Relaxed point defects in V8C7 (P4332)

Each is one defect in a periodic cell, named by the atoms that it adds and removes. Nearby atoms may have rearranged, and its site needn't be the most stable one. Unless it was free, the lattice is the bulk crystal's, which may come from another functional.

One interstitial Br atom (BrC56V64), relaxed in r2SCAN with the lattice free:
121
Lattice="-8.3431 -8.3431 0 0 8.3431 8.3431 16.6915 16.681 -16.681" pbc="T T T"
C 7.305 9.369 -13.554
V 9.325 9.546 -13.604
C 9.345 11.459 -13.593
V 7.129 7.257 -13.494
V 11.499 11.491 -13.548
C 11.472 13.546 -13.544
C 13.562 15.586 -13.504
V 7.301 9.342 -11.499
C 11.481 11.474 -11.479
C 9.382 13.586 -11.504
V 11.296 13.596 -11.524
C 11.472 15.635 -11.455
C 15.599 19.839 -11.467
V 9.408 11.434 -11.441
V 13.534 15.798 -11.411
C 13.518 17.713 -11.423
V 7.245 11.516 -9.553
V 3.175 3.441 -9.46
C 5.2 7.291 -9.385
V 7.237 7.25 -9.411
C 9.367 11.471 -9.369
C 7.296 13.536 -9.377
V 9.35 13.54 -9.35
C 11.51 13.635 -9.414
V 11.523 15.5 -9.4
C 9.426 15.667 -9.377
C 13.549 19.79 -9.377
V 5.341 9.392 -9.326
C 7.206 9.407 -9.339
V 9.057 9.452 -9.331
V 9.438 15.651 -7.463
C 1.014 1.029 -7.268
V 1.21 3.107 -7.334
V 3.095 5.261 -7.258
V 5.189 7.309 -7.317
C 5.207 9.377 -7.306
C 9.38 13.552 -7.285
V 7.356 13.712 -7.265
C 7.345 15.623 -7.251
C 11.464 15.641 -7.299
C 9.395 17.713 -7.3
V 13.386 19.747 -7.315
C 11.472 19.759 -7.331
C 13.599 21.84 -7.287
V 7.296 9.197 -7.235
V 11.449 17.661 -7.165
V 13.584 21.829 -5.377
V 1.014 5.031 -5.261
V 5.248 9.403 -5.269
C 11.435 17.674 -5.3
V -1.215 -1.083 -5.155
C -1.043 1.029 -5.21
V 0.981 1.204 -5.206
C 1.004 3.118 -5.237
C 3.126 5.203 -5.206
V 3.301 7.227 -5.21
C 5.215 7.25 -5.18
C 5.221 11.462 -5.217
C 7.298 13.543 -5.208
V 7.245 11.484 -5.038
V 3.046 9.323 -3.449
V -0.985 0.998 -3.159
C 1.037 5.229 -3.159
V 2.951 5.199 -3.182
V 1.063 3.092 -3.1
C 3.126 7.26 -3.149
V 5.204 7.456 -3.083
C 5.183 9.372 -3.094
V 5.172 11.288 -3.115
C 7.269 11.495 -3.126
V 7.468 13.597 -3.149
C 7.289 15.62 -3.126
C 9.37 17.704 -3.139
V 1.048 7.326 -2.953
V -1.043 3.174 -1.211
V -5.197 -5.099 -1.091
C -5.182 -3.234 -1.078
V 3.206 6.96 -1.086
C -3.118 -1.073 -1.048
V -2.805 1.078 -0.957
C -0.954 1.07 -1.002
V 0.911 1.083 -1.017
C 1.045 3.103 -1.032
V 1.004 5.14 -1.006
C -1.047 5.199 -1.037
C 1.069 7.315 -1.037
Br 3.126 9.372 -1.037
C 5.238 11.484 -1.037
V 5.271 13.546 -0.862
V 1.08 7.294 0.88
V -7.134 -5.25 0.995
V -3.156 -1.032 1.025
C 3.126 11.429 1.021
V 5.042 11.418 1.041
V -5.247 -3.139 1.083
C -5.228 -1.07 1.065
V -0.993 0.856 1.107
C -3.115 1.04 1.062
C 1.031 5.192 1.053
V -0.992 5.37 1.075
C -1.017 7.283 1.086
C 5.249 13.515 1.052
V 3.077 9.292 1.375
V 5.238 13.491 2.965
V -7.332 -3.311 3.077
V -3.098 1.059 3.131
C -3.128 3.124 3.143
C -1.046 5.201 3.134
V -5.044 -1.115 3.187
C -5.258 0.994 3.226
V 3.157 11.494 3.195
V -1.103 3.144 3.304
V -5.271 1.009 5.091
V -3.186 2.946 5.242
C -5.212 3.11 5.232
V -0.877 5.258 5.192
C -1.037 7.283 5.211
C 1.052 9.367 5.225
V -7.282 -1.002 5.389
V -1.049 7.253 7.277
V -3.073 5.148 7.48
